Relaxed crystal structures

Hf3Si (P42/n), relaxed in r2SCAN:
{"group": "P4_2/n", "origin": 2, "cell": {"a": 10.847, "c": 5.383}, "sites": [["Hf", "8g", 0.0334, 0.5696, 0.2424], ["Hf", "8g", 0.1114, 0.2216, 0.0273], ["Hf", "8g", 0.1412, 0.6675, 0.7241], ["Si", "8g", 0.0454, 0.2078, 0.5362]]}

Hf16N (P-3m1), no spin, relaxed in r2SCAN:
{"group": "P-3m1", "cell": {"a": 6.41, "c": 10.144}, "sites": [["N", "1a", 0, 0, 0], ["Hf", "6i", 0.165, 0.835, 0.1258], ["Hf", "2d", "1/3", "2/3", 0.869], ["Hf", "6i", 0.8332, 0.1668, 0.3754], ["Hf", "2d", "1/3", "2/3", 0.3724]]}

Hf16H (P3m1), no spin, relaxed in r2SCAN:
{"group": "P3m1", "cell": {"a": 6.41, "c": 10.155}, "sites": [["H", "1b", "1/3", "2/3", 0.1852], ["Hf", "3d", 0.1643, 0.8357, 0.1213], ["Hf", "3d", 0.8329, 0.1671, 0.8752], ["Hf", "1b", "1/3", "2/3", 0.8716], ["Hf", "1c", "2/3", "1/3", 0.1255], ["Hf", "3d", 0.8342, 0.1658, 0.3763], ["Hf", "3d", 0.166, 0.834, 0.6246], ["Hf", "1b", "1/3", "2/3", 0.3818], ["Hf", "1c", "2/3", "1/3", 0.6248]]}
